Relaxed point defects in AuBa2LuO4 (P4/mmm)

Each is one defect in a periodic cell, named by the atoms that it adds and removes. Nearby atoms may have rearranged, and its site needn't be the most stable one. Unless it was free, the lattice is the bulk crystal's, which may come from another functional.

Ba in place of one O atom (Au6Ba13Lu6O23, charge +2), relaxed in r2SCAN:
48
Lattice="-4.2726 8.5451 0 -4.2726 -4.2726 -8.4389 -4.2726 -4.2726 8.4389" pbc="T T T"
Ba -6.794 -1.822 -6.042
Ba -6.355 2.046 -6.016
O -4.389 -2.265 -4.887
O -8.633 2.253 -4.524
O -6.459 4.325 -4.399
Lu -4.325 -0.145 -4.267
O -6.493 -0.004 -4.264
O -6.439 -4.246 -4.058
O -4.318 2.059 -4.112
Lu -4.309 -4.231 -4.013
Lu -8.651 0.122 -4.045
Ba -6.421 6.308 -2.296
Ba -6.532 -6.21 -2.198
Ba -6.574 -2.104 -2.218
Ba -6.26 2.055 -2.211
O -8.663 -4.422 -1.991
O -4.454 -0.345 -2.039
O -4.243 -4.148 -1.906
O -8.154 0.188 -1.929
O -4.355 4.296 -1.94
Au -4.213 -0.155 -0.056
Au -8.654 -4.303 0.005
Au -10.796 -0.113 0.087
Au -8.099 0.101 0.065
Au -8.483 4.281 0.09
Au -4.461 4.317 0.063
Ba -0.902 0.167 0.485
O -3.89 0.029 1.918
O -8.62 -3.999 1.955
O -8.25 0.001 2.046
O -8.428 4.14 2.086
O -4.568 4.226 2.062
Ba -6.489 -2.216 2.329
Ba -10.489 2.242 2.327
Ba -6.505 2.164 2.39
Ba -6.662 6.126 2.486
O -6.483 -4.378 4.095
O -4.383 -2.149 4.202
Lu -8.579 -0.034 4.2
Lu -4.287 0.007 4.151
O -6.426 -0.023 4.253
O -4.387 2.197 4.299
O -8.528 2.123 4.354
Lu -4.386 -4.283 4.506
O -6.505 4.404 4.647
Ba -6.515 -2.029 6.06
Ba -6.449 1.941 6.149
O -4.959 -4.221 6.622

Ba in place of one O atom (Au6Ba13Lu6O23, charge +4), relaxed in r2SCAN:
48
Lattice="-4.2726 8.5451 0 -4.2726 -4.2726 -8.4389 -4.2726 -4.2726 8.4389" pbc="T T T"
O -8.625 3.83 -6.426
Ba -6.41 2.141 -6.274
Ba -4.275 -2.135 -5.973
O -6.104 -0.902 -4.538
O -6.711 5.169 -4.541
O -6.311 -4.283 -4.192
Lu -8.453 -0.044 -4.123
Lu -4.365 0.298 -4.098
Lu -8.453 3.972 -4.098
O -7.92 2.021 -3.967
O -4.885 2.253 -3.962
Ba -6.423 -2.284 -2.253
Ba -2.124 -1.99 -2.255
Ba -6.552 -6.473 -2.207
O -4.086 -4.069 -2.012
O -8.265 -0.238 -1.952
O -4.454 -0.207 -2.011
O -4.544 4.517 -1.952
O -8.535 -4.355 -1.944
Ba -6.409 2.134 -1.849
Au -8.515 -4.12 0.032
Au -4.099 -4.079 -0.022
Au -8.384 -0.197 0.025
Au -4.441 -0.195 -0.021
Au -4.437 4.475 0.026
Au -4.306 8.392 0.032
Ba -3.066 2.118 1.899
Ba -9.743 2.157 1.898
O -8.476 -3.825 2.012
O -8.483 -0.112 2.039
O -4.45 -0.077 1.988
O -8.364 4.351 1.988
O -4.34 4.384 2.04
Ba -2.184 -2.182 2.31
Ba -6.363 -2.089 2.305
Ba -6.409 2.137 2.383
O -4.499 2.099 4.101
O -8.317 2.176 4.101
O -6.51 -4.277 4.233
Lu -4.269 -4.236 4.273
O -4.28 -2.136 4.303
Lu -8.641 0.048 4.315
Lu -4.279 -0.036 4.272
O -6.51 -0.19 4.398
O -6.31 4.468 4.404
Ba -6.275 -2.065 6.232
Ba -6.411 2.136 6.156
O -4.293 -4.185 6.495

Ba in place of one O atom (Au6Ba13Lu6O23, charge +1, atomic moments summing to 0.3 μB), relaxed in r2SCAN:
48
Lattice="-4.2726 8.5451 0 -4.2726 -4.2726 -8.4389 -4.2726 -4.2726 8.4389" pbc="T T T"
Ba -6.773 -1.846 -6.043
Ba -6.393 2.032 -6.044
O -4.374 -2.254 -4.842
O -8.64 2.242 -4.489
O -6.465 4.303 -4.427
Lu -4.324 -0.131 -4.263
O -6.49 0.001 -4.267
O -6.433 -4.238 -4.099
O -4.32 2.064 -4.102
Lu -4.303 -4.233 -4.007
Lu -8.647 0.105 -4.041
Ba -6.401 6.322 -2.274
Ba -6.554 -6.23 -2.213
Ba -6.571 -2.115 -2.217
Ba -6.253 2.059 -2.214
O -8.626 -4.399 -1.996
O -4.444 -0.35 -2.037
O -4.243 -4.161 -1.905
O -8.131 0.184 -1.927
O -4.382 4.289 -1.946
Au -8.629 -4.26 0.004
Au -4.265 -0.152 -0.045
Au -10.787 -0.06 0.064
Au -8.079 0.095 0.066
Au -8.475 4.261 0.091
Au -4.464 4.29 0.071
Ba -0.93 0.16 0.432
O -4.004 0.05 1.937
O -8.627 -3.977 1.965
O -8.227 -0.007 2.049
O -8.405 4.126 2.085
O -4.552 4.192 2.084
Ba -6.495 -2.2 2.324
Ba -10.515 2.24 2.335
Ba -6.471 2.14 2.393
Ba -6.629 6.128 2.473
O -6.483 -4.356 4.067
O -4.38 -2.142 4.197
Lu -8.587 -0.038 4.202
Lu -4.293 0.01 4.167
O -6.434 -0.018 4.283
O -8.541 2.118 4.342
O -4.392 2.191 4.335
Lu -4.379 -4.28 4.461
O -6.5 4.382 4.669
Ba -6.502 -2.017 6.086
Ba -6.482 1.953 6.172
O -4.923 -4.208 6.563

Ba in place of one O atom (Au6Ba13Lu6O23, charge +3, atomic moments summing to 0.3 μB), loosely relaxed in r2SCAN:
48
Lattice="-4.2726 8.5451 0 -4.2726 -4.2726 -8.4389 -4.2726 -4.2726 8.4389" pbc="T T T"
O -8.626 3.821 -6.402
Ba -6.409 2.143 -6.282
Ba -4.271 -2.136 -5.945
O -6.172 -0.835 -4.544
O -6.645 5.099 -4.55
O -6.311 -4.287 -4.177
Lu -8.445 -0.041 -4.127
Lu -4.376 0.289 -4.103
Lu -8.445 3.979 -4.102
O -7.926 2.028 -3.952
O -4.874 2.244 -3.944
Ba -6.439 -2.29 -2.254
Ba -2.105 -1.985 -2.255
Ba -6.601 -6.477 -2.174
O -8.549 -4.274 -1.962
O -4.068 -4.046 -2.014
O -8.251 -0.227 -1.962
O -4.467 -0.231 -2.013
O -4.552 4.507 -1.961
Ba -6.408 2.135 -1.848
Au -8.528 -4.079 0.038
Au -4.102 -4.07 -0.023
Au -8.36 -0.203 0.017
Au -4.437 -0.202 -0.023
Au -4.455 4.481 0.018
Au -4.304 8.359 0.038
Ba -9.754 2.123 1.864
Ba -3.052 2.155 1.867
O -8.481 -3.815 2.036
O -8.461 -0.128 2.032
O -4.428 -0.072 1.985
O -8.384 4.347 1.985
O -4.361 4.398 2.034
Ba -6.375 -2.098 2.312
Ba -6.446 6.37 2.314
Ba -6.409 2.135 2.389
O -4.504 2.105 4.089
O -8.312 2.17 4.091
O -6.513 -4.281 4.242
Lu -4.268 -4.247 4.268
O -4.284 -2.136 4.331
Lu -8.65 0.044 4.31
Lu -4.281 -0.024 4.267
O -6.507 -0.19 4.385
O -6.313 4.469 4.393
Ba -6.41 2.136 6.168
Ba -6.231 -2.06 6.26
O -4.284 -4.266 6.477

Ba in place of one O atom (Au6Ba13Lu6O23, charge -1, atomic moments summing to 0.3 μB), relaxed in r2SCAN:
48
Lattice="-4.2726 8.5451 0 -4.2726 -4.2726 -8.4389 -4.2726 -4.2726 8.4389" pbc="T T T"
Ba -6.64 -1.825 -6.073
Ba -6.396 1.998 -6.034
O -6.348 -4.248 -4.868
O -4.271 -2.179 -4.467
O -6.508 4.255 -4.445
O -8.635 2.171 -4.336
O -6.462 0 -4.207
Lu -4.299 -0.039 -4.246
Lu -4.359 -4.269 -4.054
O -8.557 -2.115 -4.085
O -4.344 2.124 -4.122
Lu -8.622 0.041 -4.03
Ba -2.24 -2.214 -2.317
Ba -6.5 -2.036 -2.161
Ba -6.314 2.09 -2.215
Ba -6.485 -6.358 -2.132
O -8.147 -4.241 -2.028
O -4.493 -4.222 -1.955
O -4.271 -0.099 -2.015
O -8.164 0.161 -1.911
O -4.507 4.315 -1.944
Au -8.478 -4.253 -0.018
Au -4.385 -0.033 0.003
Au -4.302 -4.3 0.061
Au -8.124 0.103 0.088
Au -4.507 4.308 0.073
Au -10.841 -0.103 0.156
Ba -0.983 -0.002 0.398
O -8.782 -4.158 1.97
O -4.605 0.032 1.993
O -8.18 0.013 2.088
O -8.408 4.144 2.057
O -4.486 4.209 2.1
Ba -6.295 -6.266 2.343
Ba -6.433 -2.092 2.289
Ba -6.425 2.105 2.372
Ba -6.576 6.08 2.457
O -6.462 -4.18 3.984
Lu -8.592 -0.009 4.221
Lu -4.214 0.003 4.185
O -4.24 -2.139 4.291
O -8.601 2.121 4.31
Lu -4.367 -4.289 4.422
O -6.397 -0.028 4.445
O -6.481 4.247 4.654
Ba -6.533 -2.112 6.095
Ba -6.47 1.976 6.198
O -4.946 -4.326 6.494

Ba in place of one Au atom (Au5Ba13Lu6O24, charge +1), loosely relaxed in r2SCAN:
48
Lattice="-4.2726 8.5451 0 -4.2726 -4.2726 -8.4389 -4.2726 -4.2726 8.4389" pbc="T T T"
O -8.364 3.93 -6.503
Ba -6.414 2.093 -6.127
Ba -6.59 -1.96 -5.933
Lu -8.519 4.263 -4.365
O -4.257 -2.153 -4.252
O -6.384 -4.255 -4.164
O -8.563 -2.144 -4.188
Lu -4.254 -0.021 -4.209
O -4.287 2.128 -4.244
Lu -8.563 0.006 -4.115
O -6.407 -0.029 -4.09
O -8.537 2.133 -4.096
O -6.405 4.253 -4.066
Ba -6.441 6.287 -2.362
Ba -6.351 -2.208 -2.316
Ba -6.415 2.183 -2.323
Ba -10.536 2.27 -2.347
O -8.577 -4.328 -1.984
O -4.323 -4.235 -1.992
O -8.687 0.018 -1.964
O -4.069 0.009 -1.983
O -4.179 4.28 -2.003
Au -8.581 -4.372 0
Au -4.276 -4.226 -0.002
Au -8.688 -0.006 0.001
Au -4.049 0.014 0
Ba -0.525 0.713 -0.007
Au -4.21 4.276 -0.001
O -8.613 -4.351 1.983
O -4.281 -4.215 1.988
O -8.714 -0.027 1.967
O -4.096 -0.006 1.982
O -4.209 4.262 2.002
Ba -6.347 -2.2 2.297
Ba -6.409 2.191 2.324
Ba -10.539 2.261 2.338
Ba -6.443 6.281 2.369
O -6.387 -4.249 4.125
Lu -8.566 0.006 4.116
O -6.409 -0.032 4.091
O -8.54 2.131 4.066
O -6.408 4.252 4.098
Lu -4.253 -0.019 4.208
O -4.265 -2.154 4.271
Lu -8.527 4.258 4.358
Ba -6.588 -1.964 5.951
Ba -6.418 2.095 6.125
O -8.416 3.885 6.494

Lu in place of one Ba atom (Au6Ba11Lu7O24, charge +1), relaxed in r2SCAN:
48
Lattice="-4.2726 8.5451 0 -4.2726 -4.2726 -8.4389 -4.2726 -4.2726 8.4389" pbc="T T T"
O -8.094 4.7 -6.45
Ba -6.396 -2.106 -6.151
Ba -6.406 2.226 -6.156
O -6.407 -4.35 -4.412
Lu -4.186 -0.021 -4.357
O -8.479 2.121 -4.362
O -8.417 -2.149 -4.191
Lu -8.533 -0.012 -4.181
O -3.967 -2.18 -4.146
O -6.335 -0.047 -4.066
Lu -8.583 4.222 -4.07
O -6.408 4.209 -4.085
Ba -6.498 -2.175 -2.293
Ba -6.353 1.991 -2.31
Ba -6.525 -6.414 -2.24
O -3.927 0.131 -2.091
O -8.438 -4.285 -2.038
O -4.096 4.239 -1.954
Ba -6.363 6.397 -2.041
O -4.584 -4.427 -1.929
O -8.417 -0.006 -1.9
Au -4.161 0.014 -0.093
Au -8.489 -8.393 0.031
Au -8.709 -4.246 -0.038
Au -8.465 4.247 0.027
Au -4.232 4.223 0.036
Au -8.717 0.19 0.077
O -9.084 -4.224 1.91
O -4.356 -0.114 1.886
O -9.052 0.408 2.047
O -4.351 4.176 2.025
O -8.035 4.383 1.968
Ba -6.331 -2.203 2.152
Ba -6.377 2.198 2.228
Ba -6.345 6.358 2.286
Lu -10.709 1.768 2.932
O -6.405 -4.566 3.325
Lu -4.347 -4.317 4.138
O -8.3 -2.138 4.053
Lu -4.296 -0.018 4.123
O -6.423 0.333 4.109
O -4.57 -2.176 4.242
Lu -8.496 -0.02 4.293
O -8.94 2.111 4.327
O -6.455 4.211 4.394
Ba -6.355 2.135 6.144
Ba -6.371 -2.073 6.22
O -4.569 -4.308 6.476

Lu in place of one Au atom (Au5Ba12Lu7O24, charge +2), loosely relaxed in r2SCAN:
48
Lattice="-4.2726 8.5451 0 -4.2726 -4.2726 -8.4389 -4.2726 -4.2726 8.4389" pbc="T T T"
O -4.267 -4.24 -6.712
Ba -6.421 2.101 -6.128
Ba -6.594 -1.952 -5.913
Lu -4.298 -4.255 -4.438
O -8.578 2.148 -4.38
O -6.439 4.232 -4.28
Lu -4.234 -0.023 -4.205
O -4.266 -2.152 -4.065
Lu -8.568 0.016 -4.12
O -6.397 0.011 -4.094
O -6.387 -4.215 -4.009
O -8.545 -2.146 -4.014
Ba -6.456 2.203 -2.355
Ba -6.332 -2.182 -2.297
Ba -10.537 2.248 -2.331
Ba -6.487 6.198 -2.328
O -8.682 -4.571 -1.966
O -3.906 0.059 -1.972
O -8.577 0.202 -1.97
O -8.444 4.164 -2.003
O -4.282 4.163 -2.008
Au -8.707 -4.805 0
Au -8.565 0.141 -0.001
Au -3.706 0.109 0
Lu -0.733 0.725 -0.003
Au -8.476 4.194 0
Au -4.275 4.178 -0.001
O -8.689 -4.561 1.965
O -3.916 0.068 1.97
O -8.576 0.191 1.969
O -8.437 4.157 2.001
O -4.283 4.16 2.007
Ba -6.335 -2.18 2.277
Ba -10.535 2.247 2.328
Ba -6.488 6.196 2.325
Ba -6.451 2.199 2.352
O -6.386 -4.211 4
O -8.539 -2.144 4.02
O -4.269 -2.152 4.056
Lu -8.571 0.018 4.12
O -6.398 0.006 4.098
Lu -4.234 -0.023 4.205
O -6.438 4.232 4.279
Lu -4.298 -4.255 4.433
O -8.578 2.149 4.378
Ba -6.591 -1.955 5.929
Ba -6.425 2.103 6.129
O -4.266 -4.241 6.708

Lu in place of one Au atom (Au5Ba12Lu7O24, charge +1, atomic moments summing to 0.5 μB), loosely relaxed in r2SCAN:
48
Lattice="-4.2726 8.5451 0 -4.2726 -4.2726 -8.4389 -4.2726 -4.2726 8.4389" pbc="T T T"
O -8.385 4.316 -6.666
Ba -6.368 2.089 -6.119
Ba -6.49 -1.935 -6.033
Lu -4.291 -4.286 -4.434
O -8.635 2.135 -4.321
O -8.51 -2.131 -4.16
O -4.237 -2.15 -4.227
Lu -8.558 0.011 -4.151
Lu -4.233 -0.004 -4.165
O -6.434 4.16 -4.177
O -6.385 -4.215 -4.113
O -6.395 0.037 -4.104
Ba -6.524 6.165 -2.38
Ba -6.355 -6.308 -2.314
Ba -6.405 -2.238 -2.322
Ba -6.46 2.18 -2.337
O -8.589 -4.262 -1.995
O -3.945 -0.017 -1.973
O -8.628 0.127 -1.975
O -8.53 4.227 -2.009
O -4.233 4.222 -1.994
Au -8.586 -4.288 0.001
Au -3.836 0.006 0.002
Lu -0.794 -0.005 -0.006
Au -8.598 0.088 0.003
Au -8.54 4.229 -0.005
Au -4.258 4.253 0.003
O -8.613 -4.243 1.997
O -4.009 0.03 1.97
O -8.611 0.091 1.982
O -8.509 4.217 1.997
O -4.236 4.213 2.002
Ba -6.347 -6.308 2.303
Ba -6.416 -2.224 2.317
Ba -6.446 2.171 2.342
Ba -6.519 6.161 2.384
O -6.384 -4.214 4.077
O -6.398 0.039 4.126
O -8.512 -2.132 4.187
O -4.243 -2.148 4.208
Lu -8.558 0.012 4.161
Lu -4.237 -0.002 4.167
O -6.433 4.162 4.177
O -8.643 2.135 4.316
Lu -4.292 -4.285 4.416
Ba -6.484 -1.938 6.038
Ba -6.373 2.091 6.115
O -8.394 4.324 6.65

Au in place of one O atom (Au7Ba12Lu6O23, charge +1), relaxed in r2SCAN:
48
Lattice="-4.2726 8.5451 0 -4.2726 -4.2726 -8.4389 -4.2726 -4.2726 8.4389" pbc="T T T"
Au -5.086 -4.316 -6.526
Ba -6.535 -1.698 -6.171
Ba -6.308 2.172 -6.129
O -6.292 -4.28 -4.69
O -4.178 -2.157 -4.374
O -8.441 -2.112 -4.319
O -6.474 4.132 -4.331
Lu -4.232 -0.018 -4.191
Lu -8.605 0.067 -4.216
O -6.411 0.085 -4.214
Lu -8.529 4.282 -3.881
O -8.642 2.154 -3.773
Ba -6.474 -2 -2.297
Ba -6.329 2.028 -2.272
Ba -6.471 -6.403 -2.22
Ba -2.142 -2.077 -2.221
O -8.267 -4.228 -2.029
O -8.583 -0.238 -1.976
O -4.406 -0.04 -1.975
O -4.449 4.133 -1.943
O -4.33 -3.847 -1.848
Au -8.42 -4.215 -0.024
Au -8.565 -0.06 0.012
Au -4.421 -0.075 0.012
Au -4.294 4.377 0.022
Au -4.5 -4.166 0.084
O -4.659 -4.324 2.045
O -8.552 -4.155 1.975
O -4.588 -0.138 1.983
O -8.517 0.041 2.012
O -4.083 4.63 1.991
Ba -6.721 6.032 2.204
Ba -6.459 1.939 2.296
Ba -10.671 2.075 2.329
Ba -6.475 -2.138 2.362
O -6.412 4.077 3.799
Lu -4.184 -0.001 4.136
Lu -8.544 4.209 4.236
O -4.182 -2.158 4.288
O -8.485 -2.149 4.253
Lu -8.577 -0.014 4.296
O -6.382 0.024 4.331
O -8.749 2.092 4.259
O -6.385 -4.202 4.612
Ba -6.416 -2.06 6.139
Ba -6.251 2.071 6.106
O -7.785 4.182 6.244
Au -8.298 4.189 8.156

Au in place of one O atom (Au7Ba12Lu6O23, charge +3), loosely relaxed in r2SCAN:
48
Lattice="-4.2726 8.5451 0 -4.2726 -4.2726 -8.4389 -4.2726 -4.2726 8.4389" pbc="T T T"
Ba -6.573 -1.852 -6.938
Ba -6.314 2.193 -6.385
O -8.371 4.159 -6.426
O -6.286 -4.734 -4.228
Au -6.148 -2.743 -4.214
O -6.329 -0.752 -4.178
Lu -8.49 -0.011 -4.225
Lu -4.32 0.052 -4.222
O -7.719 2.028 -4.225
O -4.504 2.106 -4.225
Lu -8.304 4.002 -4.223
O -6.445 4.957 -4.222
Ba -6.461 -6.432 -2.194
Ba -6.294 6.511 -2.179
Ba -6.317 2.194 -2.06
O -8.411 -4.123 -1.965
O -4.362 -0.155 -2.001
O -8.427 0.084 -1.965
O -8.367 4.145 -2.018
O -4.42 4.342 -2.003
Ba -6.588 -1.824 -1.501
Au -8.518 -4.283 0.008
Au -12.762 0.008 0.027
Au -4.248 -0.016 0
Au -8.597 0.129 0.031
Au -8.494 4.287 -0.034
Au -4.308 4.391 -0.031
O -8.678 -4.464 2.005
O -4.314 -4.153 1.966
O -8.671 0.071 2.004
O -4.188 0.089 1.98
O -4.108 4.343 1.962
Ba -2.194 -2.154 2.184
Ba -10.565 2.241 2.177
Ba -6.419 2.125 2.285
Ba -6.352 -2.126 2.378
O -6.47 -4.436 4.214
O -4.468 -2.116 4.239
O -6.456 -0.188 4.239
Lu -4.313 0.024 4.23
Lu -8.605 0.067 4.22
O -8.198 2.189 4.213
O -4.682 2.157 4.212
Lu -8.486 4.304 4.215
O -6.324 4.685 4.205
Ba -6.373 -2.154 6.065
Ba -6.422 2.128 6.149
O -4.304 -4.18 6.467

Au in place of one O atom (Au7Ba12Lu6O23, charge -1), loosely relaxed in r2SCAN:
48
Lattice="-4.2726 8.5451 0 -4.2726 -4.2726 -8.4389 -4.2726 -4.2726 8.4389" pbc="T T T"
Ba -6.603 -2.117 -6.052
Ba -6.258 2.118 -6.061
O -4.297 -2.189 -4.561
O -8.561 2.191 -4.563
O -6.414 -4.269 -4.369
O -6.447 4.272 -4.407
Lu -4.283 -0.052 -4.202
O -6.427 -0.005 -4.16
Lu -8.571 0.054 -4.204
Lu -4.292 -4.272 -4.067
O -4.303 2.103 -3.953
O -8.562 -2.102 -3.942
Ba -6.498 -2.02 -2.199
Ba -2.05 -1.993 -2.221
Ba -10.778 2.026 -2.229
Ba -6.37 2.052 -2.203
O -4.377 -0.286 -1.957
O -8.442 0.274 -1.957
O -8.555 4.218 -1.986
O -8.4 -4.535 -1.911
O -4.488 4.511 -1.914
Au -8.551 4.252 -0.001
Au -8.472 -4.246 0.058
Au -4.376 -0.05 0.063
Au -8.454 0.051 0.063
Au -4.407 4.246 0.058
Au -11.465 -0.01 0.25
Au -1.331 0.028 0.284
O -8.5 -3.961 2.028
O -4.372 3.973 2.031
O -8.54 4.276 1.97
O -8.321 -0.16 2.073
O -4.52 0.164 2.074
Ba -6.415 -2.062 2.347
Ba -6.445 2.053 2.344
Ba -2.272 -2.188 2.368
Ba -10.589 2.197 2.369
Lu -4.288 -4.27 4.209
O -4.314 -2.117 4.155
O -8.541 2.12 4.151
O -6.434 -4.292 4.265
Lu -8.572 -0.023 4.32
Lu -4.292 0.023 4.324
O -6.419 4.305 4.317
O -6.432 0.003 4.466
Ba -6.31 -2.225 6.165
Ba -6.546 2.224 6.16
O -4.332 -4.293 6.333

Au in place of one O atom (Au7Ba12Lu6O23, charge -2, atomic moments summing to 0.3 μB), relaxed in r2SCAN:
48
Lattice="-4.2726 8.5451 0 -4.2726 -4.2726 -8.4389 -4.2726 -4.2726 8.4389" pbc="T T T"
Ba -6.589 -2.109 -6.065
Ba -6.27 2.11 -6.074
O -8.563 2.188 -4.564
O -4.296 -2.188 -4.547
O -6.411 -4.264 -4.393
O -6.45 4.264 -4.419
Lu -4.282 -0.05 -4.193
Lu -8.573 0.053 -4.198
Lu -4.292 -4.275 -4.068
O -6.427 -0.001 -4.149
O -8.561 -2.099 -3.933
O -4.299 2.102 -3.934
Ba -6.532 -6.532 -2.207
Ba -6.513 -2.021 -2.184
Ba -2.028 -1.98 -2.195
Ba -6.358 2.053 -2.187
O -4.374 -0.299 -1.955
O -8.446 0.284 -1.958
O -8.556 4.206 -1.992
O -8.365 -4.489 -1.922
O -4.515 4.483 -1.923
Au -8.553 4.246 -0.009
Au -8.453 -4.223 0.057
Au -4.365 -0.056 0.066
Au -8.472 0.055 0.065
Au -4.422 4.22 0.057
Au -11.476 -0.015 0.249
Au -1.318 0.036 0.278
O -4.27 -4.266 1.962
O -8.498 -3.958 2.039
O -4.374 3.956 2.039
O -8.317 -0.163 2.078
O -4.527 0.165 2.078
Ba -6.419 -2.06 2.341
Ba -6.442 2.053 2.335
Ba -2.252 -2.189 2.359
Ba -10.612 2.199 2.364
Lu -4.288 -4.269 4.192
O -4.317 -2.113 4.157
O -8.539 2.117 4.152
O -6.434 -4.284 4.258
Lu -8.575 -0.026 4.317
Lu -4.287 0.029 4.32
O -6.42 4.297 4.306
O -6.431 0.002 4.466
Ba -6.291 -2.222 6.176
Ba -6.562 2.222 6.173
O -4.327 -4.284 6.306

Au in place of one Ba atom (Au7Ba11Lu6O24, charge +1), loosely relaxed in r2SCAN:
48
Lattice="-4.2726 8.5451 0 -4.2726 -4.2726 -8.4389 -4.2726 -4.2726 8.4389" pbc="T T T"
O -4.585 -4.499 -6.53
Ba -6.504 2.243 -6.338
Ba -6.422 -2.099 -6.199
O -6.386 4.411 -4.688
O -4.14 -2.143 -4.614
Lu -4.334 0.04 -4.305
Lu -8.566 4.232 -4.297
Lu -8.504 0.003 -4.216
O -8.246 2.145 -4.195
O -6.409 -4.361 -4.137
O -4.291 2.137 -4.053
O -6.381 -0.24 -3.917
Ba -6.4 2.082 -2.264
Ba -6.481 -2.245 -2.248
Ba -10.682 2.13 -2.186
O -8.419 4.373 -2.078
O -3.947 -0.086 -2.023
O -4.569 4.377 -2.023
O -8.384 -4.284 -1.944
O -8.715 0.026 -1.945
Ba -6.406 6.408 -1.815
Au -0.167 -0.104 -0.059
Au -8.371 4.38 -0.058
Au -8.729 -4.184 0.023
Au -8.372 -0.091 0.021
Au -4.196 -0.033 -0.026
Au -4.338 4.31 -0.024
O -8.221 4.495 1.909
O -9.084 -4.062 1.98
O -8.024 -0.224 1.977
O -4.374 -0.044 1.972
O -4.169 4.308 1.975
Ba -6.298 -2.224 2.101
Ba -6.393 2.098 2.237
Ba -6.403 6.407 2.332
Au -6.405 -6.402 3.552
O -6.429 -4.394 3.741
O -8.667 2.145 3.825
Lu -4.247 -4.231 4.14
Lu -8.484 -0.04 4.137
O -4.555 -2.144 4.246
Lu -4.306 -0.004 4.222
O -4.279 2.136 4.179
O -6.403 4.369 4.301
O -6.432 0.219 4.5
Ba -6.415 -2.09 6.169
Ba -6.335 2.232 6.181
O -4.398 -4.365 6.36

Au in place of one Ba atom (Au7Ba11Lu6O24, charge -1), loosely relaxed in r2SCAN:
48
Lattice="-4.2726 8.5451 0 -4.2726 -4.2726 -8.4389 -4.2726 -4.2726 8.4389" pbc="T T T"
O -3.874 -3.847 -6.505
Ba -6.489 -2.081 -6.085
Ba -6.395 2.261 -6.131
O -8.57 2.152 -4.597
O -6.402 -4.359 -4.426
Lu -4.281 -0.057 -4.226
Lu -8.579 0.04 -4.197
O -8.506 -2.144 -4.114
Lu -8.527 4.281 -4.139
O -6.413 0.064 -4.034
O -6.388 4.031 -3.941
O -4.455 -2.165 -3.644
Ba -6.321 6.395 -2.345
Ba -6.494 -6.485 -2.225
Ba -6.559 -2.168 -2.223
Ba -6.368 2.088 -2.242
O -8.347 -4.353 -1.957
O -8.607 0.151 -1.961
O -3.935 0.235 -1.995
O -8.732 3.792 -1.985
O -4.164 4.338 -1.929
Au -8.553 -8.391 -0.03
Au -8.713 -4.243 0.031
Au -8.496 -0.013 0.026
Au -4.183 0.042 -0.024
Au -8.435 4.15 -0.04
Au -4.282 4.197 0.049
O -8.077 4.383 1.905
O -9.164 -4.151 1.976
O -8.355 -0.223 2
O -4.442 -0.052 1.963
O -4.351 3.962 2.03
Ba -6.434 -2.14 2.247
Ba -6.406 2.082 2.332
Ba -6.404 6.382 2.266
Au -7.082 -6.391 2.425
O -6.469 -4.708 3.508
Lu -8.611 4.197 4.029
O -8.282 -2.191 4.226
O -4.537 -2.206 4.201
Lu -4.275 -0.051 4.217
Lu -8.55 -0.004 4.18
O -6.396 0.098 4.324
O -6.472 4.35 4.339
O -8.419 2.114 4.392
Ba -6.464 2.144 6.115
Ba -6.413 -2.019 6.181
O -4.596 -4.294 6.434
